Relaxed structures from a DFT study of an O vacancy holding one H in amorphous In-Ga-Zn oxide (In:Ga:Zn = 1:2:1)

They can include metastable forms and reference structures, such as a clean host or a free molecule. Learned potentials proposed many of the starting structures, and made any amorphous part.

A periodic cell (Ga36HIn18O98Zn18, charge -1), relaxed in r2SCAN:
171
Lattice="12.8828 0 0 0 12.8828 0 0 0 12.8828" pbc="T T T"
O 11.248 0.146 0.035
O 3.685 5.601 0.352
O 3.324 2.643 0.567
Ga 1.082 9.237 0.615
O 12.727 5.256 0.79
Zn 4.781 1.309 0.931
O 9.383 6.854 0.927
Ga 4.595 7.202 0.894
In 1.721 6.338 1.005
O 6.403 6.691 1.161
O 10.279 10.213 1.228
In 8.22 10.54 1.214
O 8.646 2.019 1.255
Ga 9.246 3.797 1.29
In 10.926 8.222 1.33
Ga 2.28 11.978 1.324
Zn 12.196 1.035 1.548
Ga 6.206 4.799 1.456
O 6.808 12.031 1.512
O 2.323 10.178 1.572
Ga 5.203 11.153 1.583
O 0.211 8.088 1.8
O 3.982 12.521 1.782
O 1.177 0.398 1.906
O 3.198 7.504 2.043
O 7.859 4.635 2.159
Zn 3.304 3.791 2.329
Zn 8.13 6.978 2.415
O 5.849 1.744 2.49
O 10.598 4.016 2.519
Ga 12.514 4.46 2.487
O 5.24 9.562 2.464
O 1.728 4.937 2.624
Ga 7.63 1.369 2.686
O 12.817 2.657 2.828
O 4.964 4.762 2.827
O 8.09 9.102 2.867
O 10.893 0.681 3.006
Zn 3.339 9.169 2.954
Ga 1.414 1.644 3.298
O 11.03 8.148 3.457
O 3.035 2.388 3.625
Ga 12.844 8.537 3.613
O 8.041 12.809 3.823
Ga 6.459 9.06 3.878
Zn 4.631 1.296 3.963
In 10.633 2.492 3.961
O 12.345 5.485 4.032
O 8.389 2.551 4.074
O 8.797 6.373 4.066
O 0.586 10.177 4.054
Ga 9.848 12.515 4.147
Zn 8.193 4.461 4.231
O 10.808 10.998 4.169
Ga 5.176 5.698 4.399
O 5.47 7.536 4.389
In 1.549 5.706 4.561
Zn 10.713 6.264 4.611
In 9.633 9.326 4.649
Zn 12.636 11.824 4.588
O 0.826 0.637 4.686
O 1.075 7.682 4.83
O 3.637 12.631 4.774
O 3.39 9.538 4.853
O 6.025 10.605 4.9
O 6.625 5.057 5.377
O 3.56 5.874 5.357
Ga 4.317 11.053 5.409
O 7.695 8.751 5.466
O 9.831 0.791 5.627
O 5.614 1.744 5.699
In 7.748 1.088 5.754
O 11.428 2.934 5.812
O 1.451 4.034 5.799
Ga 2.132 0.179 5.887
In 1.401 9.504 5.937
O 10.231 7.724 6.018
O 9.391 4.911 6.081
In 8.171 6.71 6.091
In 4.112 7.841 6.089
H 11.956 12.751 6.131
Ga 7.289 10.623 6.284
O 9.104 10.932 6.271
O 1.186 11.573 6.414
Zn 6.397 3.498 6.612
Ga 11.342 1.213 6.744
Ga 0.03 3.531 6.801
In 3.108 3.459 6.858
O 6.688 12.443 6.862
Ga 4.855 0.56 7.024
O 3.079 1.351 6.988
O 12.492 9.366 7.075
O 4.157 11.569 7.192
O 7.912 2.55 7.309
O 0.27 1.781 7.423
Ga 10.029 3.841 7.409
O 2.877 8.981 7.364
O 5.413 7.155 7.54
Ga 10.987 8.422 7.52
O 4.868 3.998 7.604
O 11.876 4.684 7.785
O 6.65 9.932 7.862
Ga 9.924 11.306 7.939
In 12.606 11.334 7.999
O 10.416 2.104 8.11
O 8.05 7.067 8.188
Ga 6.618 8.231 8.429
O 1.924 3.792 8.597
O 9.935 9.539 8.629
Ga 3.131 10.341 8.64
Zn 5.245 5.519 8.659
O 5.314 0.828 8.85
In 6.148 11.704 8.897
O 11.144 7.272 8.96
O 8.719 12.369 8.965
In 8.627 1.623 9.133
O 9.42 4.419 9.136
O 1.602 11.299 9.051
Ga 12.114 5.775 9.229
In 1.085 1.818 9.301
Ga 8.364 5.857 9.553
O 0.962 6.396 9.653
Ga 2.305 5.085 9.828
O 4.368 11.015 9.834
O 6.706 5.154 9.946
O 3.852 6.061 9.938
O 2.843 8.826 10.043
O 5.946 8.353 10.128
O 0.021 9.37 10.248
O 12.808 0.14 10.264
Ga 4.478 1.54 10.32
O 12.428 2.834 10.358
O 2.651 1.368 10.545
Ga 1.239 8.056 10.496
In 10.872 8.797 10.456
O 4.617 3.358 10.638
Zn 10.374 3.573 10.626
Ga 4.218 7.746 10.567
O 7.395 2.16 10.69
O 6.939 11.072 10.702
Zn 8.85 11.435 10.71
O 11.561 5.256 10.923
O 10.07 1.673 11.002
Ga 6.459 3.657 10.988
In 0.801 11.28 10.967
O 8.874 6.744 11.083
O 10.55 10.713 11.156
Ga 11.86 1.228 11.384
O 2.075 4.37 11.511
Zn 3.899 11.841 11.483
Ga 6.071 9.597 11.614
O 5.066 0.654 11.901
In 0.086 4.022 12.024
Ga 10.306 6.101 12.168
O 11.289 7.715 12.204
Ga 3.853 4.024 12.259
O 1.549 7.854 12.348
O 4.742 8.194 12.268
O 2.207 12.247 12.332
Zn 6.646 12.435 12.283
Zn 1.997 1.44 12.445
O 9.798 4.312 12.514
O 8.579 12.156 12.524
Zn 9.271 1.033 12.645
Zn 7.763 7.316 12.599
O 7.552 9.19 12.645
O 5.103 10.841 12.632
O 0.136 2.04 12.768
O 5.86 3.972 12.761
O 0.016 10.594 12.846
Ga 11.109 11.207 12.828

A periodic cell (Ga36HIn18O98Zn18, charge -1), relaxed in HSE06:
171
Lattice="12.8828 0 0 0 12.8828 0 0 0 12.8828" pbc="T T T"
O 11.229 0.146 0.038
O 3.675 5.599 0.352
O 3.334 2.635 0.57
Ga 1.053 9.248 0.644
O 12.774 5.244 0.808
Zn 4.784 1.297 0.921
O 9.371 6.889 0.933
Ga 4.596 7.188 0.896
In 1.738 6.335 1.042
O 6.402 6.692 1.169
O 10.241 10.217 1.221
In 8.192 10.519 1.182
O 8.667 2.023 1.267
Ga 9.253 3.8 1.311
In 10.911 8.245 1.334
Ga 2.271 11.977 1.31
Zn 12.205 1.036 1.538
Ga 6.219 4.804 1.455
Ga 5.195 11.138 1.543
O 6.797 11.996 1.47
O 2.301 10.184 1.588
O 3.98 12.506 1.723
O 0.178 8.109 1.818
O 1.178 0.393 1.906
O 3.211 7.512 2.044
O 7.861 4.63 2.17
Zn 3.318 3.795 2.345
Zn 8.141 7.001 2.436
O 5.864 1.734 2.478
O 10.622 4.011 2.518
Ga 12.539 4.462 2.501
O 5.237 9.588 2.479
Ga 7.645 1.411 2.705
O 1.752 4.952 2.655
O 12.843 2.665 2.829
O 4.977 4.778 2.824
O 8.076 9.096 2.84
O 10.927 0.692 3.02
Zn 3.352 9.179 2.962
Ga 1.422 1.635 3.293
O 11.023 8.178 3.463
O 3.038 2.38 3.617
Ga 12.836 8.558 3.623
O 8.059 12.836 3.808
Ga 6.479 9.08 3.879
Zn 4.638 1.29 3.951
In 10.653 2.498 3.954
O 12.367 5.505 4.027
O 8.424 2.564 4.084
O 8.828 6.367 4.072
O 0.583 10.191 4.07
O 10.799 11.012 4.147
Ga 9.854 12.533 4.129
Zn 8.201 4.472 4.249
Ga 5.186 5.725 4.391
O 5.497 7.559 4.395
Zn 12.628 11.849 4.539
In 1.559 5.738 4.572
Zn 10.74 6.301 4.591
O 0.845 0.625 4.679
In 9.654 9.342 4.673
O 3.626 12.596 4.679
O 1.09 7.71 4.816
O 3.434 9.557 4.875
O 6.091 10.627 4.897
O 3.567 5.928 5.325
O 6.626 5.072 5.365
O 7.738 8.747 5.45
Ga 4.384 11.086 5.38
O 9.853 0.78 5.625
O 5.664 1.718 5.669
Ga 2.178 0.152 5.841
In 7.789 1.087 5.77
O 11.449 2.939 5.786
O 1.449 4.113 5.853
In 1.434 9.528 5.922
O 10.271 7.733 6.028
O 9.377 4.913 6.111
In 8.225 6.727 6.089
In 4.127 7.857 6.08
H 11.989 12.777 6.142
Ga 7.338 10.657 6.299
O 9.16 10.892 6.282
O 1.249 11.574 6.441
Zn 6.401 3.502 6.58
Ga 11.352 1.242 6.739
Ga 0.013 3.554 6.797
O 3.103 1.371 6.902
In 3.072 3.449 6.885
O 6.819 12.451 6.905
Ga 4.885 0.623 7.009
O 12.553 9.341 7.082
O 4.296 11.683 7.124
O 7.895 2.545 7.318
O 0.265 1.821 7.441
Ga 10.017 3.867 7.444
O 2.884 8.985 7.36
O 5.37 7.148 7.548
Ga 11.04 8.419 7.53
O 4.852 3.987 7.553
O 11.862 4.689 7.798
O 6.63 9.906 7.819
Ga 9.986 11.3 7.936
In 12.63 11.326 7.957
O 10.404 2.13 8.091
O 8.025 7.063 8.178
Ga 6.592 8.217 8.401
O 1.93 3.772 8.626
Zn 5.228 5.489 8.634
O 9.985 9.535 8.628
O 5.281 0.813 8.85
Ga 2.975 10.121 8.81
In 5.954 11.631 8.81
O 11.174 7.278 8.976
O 8.882 12.398 8.97
In 8.63 1.6 9.114
O 1.541 11.219 9.103
O 9.423 4.456 9.157
In 1.044 1.84 9.324
Ga 12.084 5.75 9.261
Ga 8.336 5.869 9.555
O 0.934 6.341 9.721
O 4.258 10.932 9.832
Ga 2.297 5.054 9.856
O 6.689 5.146 9.931
O 3.853 6.005 9.946
O 5.91 8.355 10.094
O 2.799 8.674 10.076
O 12.792 0.163 10.285
Ga 4.453 1.535 10.313
O 0.022 9.331 10.328
O 12.42 2.859 10.379
O 2.628 1.364 10.528
In 10.873 8.802 10.461
Ga 4.236 7.666 10.587
Ga 1.179 7.98 10.589
O 6.878 11.095 10.6
O 7.414 2.182 10.662
O 4.618 3.338 10.654
Zn 10.317 3.595 10.676
Zn 8.816 11.432 10.666
O 10.064 1.7 11.024
Ga 6.455 3.653 10.979
O 11.538 5.256 10.96
In 0.713 11.288 10.994
O 8.84 6.742 11.089
O 10.523 10.698 11.164
Ga 11.839 1.25 11.395
O 2.074 4.335 11.531
Zn 3.865 11.834 11.481
Ga 6.061 9.607 11.552
O 5.041 0.635 11.876
In 0.082 4.031 12.038
Ga 10.27 6.122 12.175
O 11.259 7.723 12.213
Zn 6.621 12.406 12.228
Ga 3.858 4.015 12.272
O 4.768 8.153 12.259
O 2.166 12.231 12.322
Zn 1.989 1.445 12.432
O 1.536 7.844 12.414
O 9.766 4.343 12.54
O 8.548 12.149 12.477
Zn 9.249 1.018 12.646
Zn 7.741 7.335 12.61
O 7.542 9.212 12.58
O 5.085 10.814 12.593
O 0.125 2.046 12.767
O 5.866 3.993 12.753
Ga 11.067 11.212 12.826
O 12.86 10.595 12.873

A periodic cell (Ga36HIn18O98Zn18, charge +1), relaxed in r2SCAN:
171
Lattice="12.8828 0 0 0 12.8828 0 0 0 12.8828" pbc="T T T"
O 0.091 10.575 0.036
Ga 11.197 11.147 0.007
O 11.261 0.097 0.084
O 3.273 2.498 0.55
Ga 1.165 9.198 0.625
O 3.585 5.318 0.673
Zn 4.79 1.275 0.897
O 12.679 5.201 0.891
In 1.636 6.29 1.064
O 9.548 6.667 1.089
Ga 4.572 6.93 1.082
In 8.257 10.465 1.052
O 6.406 6.515 1.342
In 10.957 8.143 1.282
O 10.309 10.167 1.251
Ga 2.352 11.923 1.297
Ga 9.3 3.637 1.389
Ga 5.327 11.126 1.438
Zn 12.285 1 1.512
O 8.827 1.775 1.482
O 2.473 10.113 1.485
Ga 6.268 4.587 1.575
O 4.075 12.454 1.654
O 0.237 8.087 1.788
O 6.974 11.944 1.75
O 1.126 0.112 2.118
O 3.177 7.412 2.164
Zn 3.281 3.867 2.308
O 7.909 4.419 2.265
Zn 8.124 6.902 2.342
O 5.952 1.611 2.448
O 5.31 9.562 2.387
Ga 7.583 0.747 2.522
O 10.66 3.883 2.623
Ga 12.526 4.37 2.598
O 0.004 2.552 2.734
O 1.605 4.937 2.734
O 8.117 9.05 2.763
Zn 3.447 9.171 2.931
O 5.014 4.67 2.952
O 11.179 0.313 3.205
Ga 1.47 1.586 3.319
O 11.112 8.047 3.432
O 3.055 2.417 3.552
Ga 12.856 8.672 3.569
Ga 6.505 9.106 3.814
Zn 12.765 11.985 3.798
Zn 4.687 1.38 3.934
In 10.653 2.205 3.91
O 0.759 10.279 3.883
O 8.309 12.751 4.004
O 8.75 6.38 4.055
Zn 8.307 4.397 4.321
O 12.286 5.342 4.343
O 11.023 10.714 4.256
O 8.625 2.516 4.367
Ga 5.276 5.727 4.441
O 5.522 7.576 4.374
In 1.788 5.934 4.511
Zn 10.638 6.322 4.512
In 9.596 9.187 4.478
Ga 10.023 12.207 4.496
O 3.567 12.708 4.598
O 0.75 0.68 4.733
O 1.091 7.811 4.788
O 3.545 9.637 4.849
O 6.156 10.717 4.795
Ga 4.462 11.246 5.258
O 3.676 5.961 5.417
O 7.71 8.781 5.413
O 6.69 5.084 5.45
O 11.607 2.872 5.645
O 5.732 1.756 5.668
Ga 2.125 0.215 5.835
In 7.938 1.122 5.808
In 1.562 9.657 5.808
O 10.205 0.568 5.902
O 1.379 4.407 5.86
H 11.89 9.944 5.942
Ga 12.449 4.427 6.019
O 10.165 7.709 5.998
O 9.407 4.963 6.112
In 8.14 6.728 6.105
In 4.249 7.958 6.112
O 9.27 10.903 6.137
Ga 7.419 10.668 6.216
O 1.399 11.574 6.493
Zn 6.406 3.496 6.618
O 12.337 9.421 6.644
O 2.988 1.539 6.836
Ga 11.463 1.503 6.879
In 2.946 3.644 6.867
O 7.101 12.438 6.915
Ga 4.742 0.877 6.981
O 4.404 11.896 6.994
O 7.994 2.649 7.39
O 2.881 9.002 7.365
O 0.223 1.045 7.526
Ga 9.806 3.938 7.532
Ga 10.886 8.451 7.474
O 4.805 3.929 7.551
O 5.425 7.136 7.59
O 11.759 4.825 7.677
O 6.567 9.901 7.692
Ga 10.143 11.427 7.77
In 12.782 11.789 7.98
O 10.483 2.328 8.194
O 8.059 7.104 8.262
Ga 6.614 8.265 8.422
Zn 5.165 5.45 8.619
O 10.054 9.69 8.581
In 5.928 11.728 8.585
O 1.921 3.773 8.684
O 5.255 0.947 8.779
O 11.227 7.382 8.919
Ga 3.003 10.093 8.854
O 9.163 12.493 8.934
O 1.606 11.237 9.127
In 8.711 1.617 9.158
In 0.976 1.927 9.222
Ga 12.038 5.783 9.226
O 9.345 4.49 9.259
Ga 8.21 5.864 9.643
O 0.911 6.346 9.702
O 4.34 10.973 9.766
O 6.603 5.013 9.911
Ga 2.275 5.068 9.904
O 3.823 6.046 9.921
O 5.938 8.49 10.133
Ga 4.325 1.56 10.227
O 2.881 8.716 10.193
O 12.745 0.086 10.258
O 2.53 1.348 10.438
O 12.374 2.843 10.383
In 10.937 8.867 10.427
O 0.102 9.32 10.354
O 6.997 11.371 10.367
Ga 1.236 7.948 10.589
Zn 8.989 11.546 10.602
O 7.316 2.01 10.712
O 4.538 3.341 10.683
Zn 10.326 3.579 10.703
Ga 4.311 7.661 10.663
O 11.461 5.273 10.932
Ga 6.383 3.568 11.027
In 0.781 11.274 11.012
O 10.04 1.655 11.062
O 10.598 10.738 11.217
O 8.536 6.582 11.29
Ga 6.302 9.93 11.328
Ga 11.845 1.207 11.372
Zn 3.953 11.812 11.472
Zn 6.853 0.18 11.587
O 2.02 4.406 11.607
O 4.996 0.657 11.784
In 12.878 4.033 12.068
O 11.132 7.689 12.125
Ga 10.088 6.076 12.246
Zn 1.99 1.406 12.332
Ga 3.781 3.923 12.323
O 5.033 7.567 12.322
O 2.235 12.245 12.321
Zn 7.101 7.318 12.419
O 1.617 7.761 12.412
O 7.614 9.211 12.415
O 8.412 12.213 12.403
O 5.138 10.687 12.525
O 9.808 4.192 12.601
O 0.147 1.986 12.741
Zn 9.386 0.934 12.762
O 5.836 3.869 12.823

A periodic cell (Ga36HIn18O98Zn18, charge +1), relaxed in HSE06:
171
Lattice="12.8828 0 0 0 12.8828 0 0 0 12.8828" pbc="T T T"
O 0.086 10.577 0.027
Ga 11.197 11.15 0
O 11.254 0.097 0.102
O 3.269 2.482 0.539
Ga 1.154 9.2 0.62
O 3.57 5.299 0.674
Zn 4.777 1.265 0.892
O 12.72 5.183 0.903
In 8.261 10.447 1.044
In 1.642 6.297 1.082
O 9.557 6.678 1.089
Ga 4.573 6.898 1.055
O 10.302 10.16 1.228
O 6.408 6.512 1.333
In 10.953 8.15 1.273
Ga 2.352 11.913 1.285
Ga 9.309 3.626 1.398
Ga 5.341 11.125 1.425
Zn 12.291 1.011 1.523
O 8.817 1.771 1.479
O 2.446 10.11 1.499
Ga 6.28 4.591 1.565
O 4.076 12.435 1.626
O 6.995 11.922 1.747
O 0.219 8.098 1.782
O 1.138 0.114 2.105
O 3.193 7.417 2.127
Zn 3.288 3.891 2.329
O 7.915 4.411 2.261
Zn 8.136 6.901 2.344
O 5.955 1.583 2.435
O 5.322 9.587 2.402
Ga 7.584 0.729 2.508
O 10.685 3.851 2.615
Ga 12.547 4.361 2.609
O 0.041 2.555 2.735
O 1.614 4.966 2.765
O 8.122 9.049 2.764
O 5.032 4.692 2.946
Zn 3.47 9.163 2.913
O 11.184 0.34 3.237
Ga 1.492 1.577 3.308
O 11.108 8.058 3.424
O 3.07 2.413 3.535
Ga 12.849 8.675 3.563
Ga 6.52 9.113 3.82
Zn 12.76 12 3.805
Zn 4.704 1.39 3.936
In 10.656 2.22 3.94
O 0.724 10.283 3.905
O 8.308 12.783 4.013
O 8.763 6.375 4.059
O 10.979 10.726 4.235
Zn 8.301 4.406 4.331
O 8.654 2.536 4.412
O 12.285 5.326 4.36
Ga 5.282 5.751 4.436
O 5.541 7.595 4.385
In 1.776 5.941 4.545
Zn 10.653 6.341 4.514
In 9.597 9.19 4.478
Ga 10.012 12.226 4.508
O 3.599 12.694 4.58
O 0.791 0.67 4.725
O 1.087 7.818 4.771
O 3.547 9.636 4.842
O 6.175 10.71 4.809
Ga 4.479 11.232 5.246
O 3.675 6.013 5.378
O 7.734 8.782 5.416
O 6.688 5.104 5.452
O 5.746 1.755 5.667
O 11.641 2.86 5.655
Ga 2.166 0.188 5.808
In 7.941 1.133 5.821
In 1.564 9.659 5.795
O 10.202 0.571 5.923
O 1.385 4.45 5.918
H 11.895 9.945 5.936
Ga 12.451 4.426 6.04
O 10.177 7.722 6
O 9.403 4.976 6.137
In 8.163 6.737 6.1
In 4.241 7.964 6.102
Ga 7.43 10.682 6.229
O 9.271 10.919 6.151
O 1.421 11.571 6.49
Zn 6.392 3.503 6.612
O 12.343 9.421 6.629
O 3.011 1.519 6.804
Ga 11.455 1.509 6.899
In 2.912 3.593 6.902
O 7.094 12.45 6.924
Ga 4.765 0.864 6.971
O 4.414 11.892 6.972
O 2.871 9.009 7.347
O 7.976 2.644 7.403
O 4.773 3.96 7.505
Ga 10.903 8.461 7.473
O 0.208 1.052 7.558
Ga 9.802 3.958 7.553
O 5.387 7.169 7.603
O 11.754 4.833 7.69
O 6.59 9.908 7.699
Ga 10.153 11.434 7.773
In 12.794 11.795 7.953
O 10.466 2.343 8.194
O 8.029 7.092 8.254
Ga 6.604 8.27 8.416
Zn 5.146 5.457 8.6
O 10.082 9.697 8.582
In 5.905 11.715 8.578
O 1.908 3.743 8.709
O 5.232 0.931 8.776
Ga 2.977 10.079 8.85
O 11.25 7.397 8.918
O 9.18 12.508 8.937
O 1.574 11.211 9.126
In 8.71 1.619 9.152
Ga 12.034 5.79 9.237
In 0.945 1.917 9.258
O 9.34 4.5 9.273
Ga 8.187 5.859 9.64
O 0.909 6.338 9.714
O 4.313 10.971 9.743
O 6.588 4.999 9.89
Ga 2.267 5.056 9.906
O 3.809 6.037 9.912
O 5.934 8.496 10.128
Ga 4.308 1.547 10.225
O 2.88 8.695 10.181
O 12.74 0.094 10.293
O 6.985 11.368 10.348
O 2.518 1.339 10.434
O 12.362 2.847 10.405
In 10.961 8.877 10.423
O 0.115 9.311 10.39
Ga 4.314 7.65 10.642
Ga 1.243 7.935 10.6
Zn 8.989 11.549 10.595
O 7.315 2.017 10.693
O 4.531 3.322 10.69
Zn 10.317 3.586 10.723
O 11.466 5.278 10.944
Ga 6.368 3.565 11.017
In 0.77 11.278 11.009
O 10.034 1.66 11.072
O 10.593 10.732 11.218
O 8.515 6.557 11.291
Ga 6.311 9.932 11.319
Ga 11.831 1.213 11.394
Zn 6.849 0.186 11.546
Zn 3.958 11.796 11.469
O 2.016 4.39 11.602
O 4.991 0.644 11.768
In -0.001 4.036 12.074
O 11.096 7.7 12.117
Ga 10.072 6.081 12.244
Zn 1.979 1.393 12.33
Ga 3.77 3.906 12.325
O 5.029 7.531 12.298
O 2.231 12.222 12.31
Zn 7.09 7.318 12.409
O 1.608 7.755 12.423
O 7.607 9.211 12.414
O 8.396 12.211 12.387
O 5.144 10.671 12.519
O 9.814 4.201 12.618
O 0.138 1.992 12.744
Zn 9.378 0.918 12.765
O 5.837 3.88 12.814

A periodic cell (Ga36HIn18O98Zn18, charge +1), relaxed in r2SCAN:
171
Lattice="12.8828 0 0 0 12.8828 0 0 0 12.8828" pbc="T T T"
Ga 11.188 11.166 0.046
O 11.259 0.122 0.082
O 0.087 10.619 0.063
O 3.242 2.503 0.523
Ga 1.163 9.226 0.611
O 3.592 5.308 0.696
Zn 4.754 1.294 0.864
O 12.687 5.212 0.881
In 8.23 10.455 1.038
In 1.635 6.317 1.062
O 9.527 6.699 1.074
Ga 4.575 6.933 1.084
O 6.399 6.495 1.324
In 10.977 8.138 1.265
O 10.294 10.173 1.296
Ga 2.346 11.95 1.28
Ga 9.296 3.656 1.414
Ga 5.277 11.122 1.423
Zn 12.343 1.044 1.457
O 8.789 1.811 1.46
O 2.418 10.148 1.545
Ga 6.268 4.573 1.6
O 4.062 12.48 1.648
O 6.925 11.927 1.739
O 0.253 8.111 1.779
O 1.151 0.149 2.144
O 3.18 7.419 2.16
Zn 3.299 3.926 2.305
O 7.928 4.492 2.31
Zn 8.107 6.801 2.334
Ga 7.513 0.759 2.423
O 5.92 1.667 2.4
O 5.249 9.573 2.386
O 10.674 3.91 2.624
Ga 12.538 4.408 2.599
O 0.006 2.582 2.748
O 1.602 4.967 2.735
O 8.004 8.994 2.688
O 5.037 4.69 2.989
Zn 3.405 9.169 2.956
O 11.28 0.318 3.104
Ga 1.508 1.658 3.317
O 11.149 7.951 3.394
O 3.092 2.469 3.53
Ga 12.84 8.662 3.565
Ga 6.448 9.132 3.798
Zn 0.041 12.098 3.78
Zn 4.702 1.402 3.93
In 10.736 2.247 3.93
O 8.259 12.82 3.911
O 0.541 10.312 3.979
O 8.81 6.531 4.103
Ga 10.009 12.332 4.151
In 9.488 8.885 4.283
O 8.71 2.571 4.388
Zn 8.35 4.44 4.363
O 12.324 5.304 4.394
O 5.514 7.601 4.386
O 10.528 10.65 4.389
Ga 5.303 5.75 4.474
In 1.808 5.934 4.526
O 3.58 12.76 4.622
O 0.79 0.769 4.743
Zn 10.697 6.274 4.714
O 1.098 7.813 4.751
O 6.108 10.709 4.815
O 3.466 9.654 4.853
Ga 4.399 11.246 5.274
O 3.694 5.974 5.436
O 7.713 8.836 5.43
O 6.748 5.125 5.46
O 5.774 1.786 5.642
O 10.254 0.558 5.695
O 11.641 2.846 5.695
H 9.905 10.762 5.749
In 7.992 1.132 5.775
Ga 2.133 0.275 5.882
O 1.45 4.371 5.85
In 1.454 9.606 5.89
Ga 12.534 4.368 6.062
O 9.476 4.998 6.107
O 10.241 7.766 6.055
In 4.247 7.988 6.116
In 8.187 6.772 6.182
Ga 7.402 10.658 6.225
O 9.257 10.922 6.51
O 1.488 11.581 6.453
Zn 6.45 3.507 6.608
Ga 11.481 1.38 6.839
O 3.05 1.564 6.86
In 3.01 3.659 6.901
O 7.101 12.458 6.867
Ga 4.805 0.873 6.952
O 4.431 11.906 7.007
O 12.602 9.46 7.083
O 8.038 2.657 7.363
O 2.931 9.016 7.376
O 0.259 0.961 7.48
Ga 9.884 3.901 7.503
Ga 11.074 8.544 7.496
O 4.871 3.955 7.561
O 5.465 7.145 7.561
O 11.795 4.783 7.695
O 6.592 9.921 7.73
In 12.827 11.581 7.882
O 10.497 2.244 8.138
Ga 10.223 11.458 8.053
O 8.058 7.108 8.293
Ga 6.615 8.276 8.44
Zn 5.212 5.48 8.625
In 5.959 11.752 8.595
O 1.926 3.76 8.68
O 10.112 9.678 8.689
O 5.305 0.971 8.765
O 11.172 7.346 8.934
Ga 3.024 10.098 8.86
O 1.625 11.233 9.139
O 9.094 12.512 9.059
In 8.716 1.655 9.168
In 0.961 1.875 9.178
O 9.357 4.446 9.228
Ga 12.034 5.791 9.228
Ga 8.252 5.848 9.644
O 0.907 6.35 9.712
O 4.366 10.975 9.768
O 6.63 5.028 9.939
Ga 2.276 5.07 9.882
O 3.825 6.05 9.887
O 5.917 8.486 10.136
Ga 4.341 1.581 10.195
O 2.88 8.721 10.198
O 12.754 0.108 10.277
O 2.548 1.351 10.392
O 12.403 2.852 10.361
O 0.088 9.327 10.424
O 6.967 11.387 10.413
In 10.927 8.832 10.459
Ga 1.234 7.96 10.585
O 7.328 2.03 10.731
O 4.553 3.356 10.689
Zn 10.329 3.598 10.72
Ga 4.295 7.652 10.662
Zn 8.942 11.508 10.698
O 11.455 5.261 10.938
In 0.756 11.286 11.004
O 10.053 1.693 11.066
Ga 6.393 3.584 11.051
O 8.564 6.6 11.278
Ga 6.235 9.937 11.325
O 10.552 10.701 11.29
Ga 11.852 1.233 11.362
Zn 3.933 11.838 11.445
Zn 6.849 0.211 11.592
O 2.038 4.443 11.601
O 4.985 0.67 11.765
In 0.02 4.054 12.044
O 11.179 7.652 12.141
Zn 1.997 1.419 12.272
Ga 3.776 3.93 12.32
Ga 10.091 6.072 12.257
O 5.027 7.547 12.315
O 2.222 12.263 12.312
Zn 7.106 7.323 12.403
O 1.638 7.784 12.413
O 7.575 9.227 12.394
O 5.056 10.667 12.523
O 8.391 12.252 12.461
O 9.771 4.205 12.616
O 0.165 2.015 12.727
Zn 9.395 0.97 12.751
O 5.845 3.851 12.85
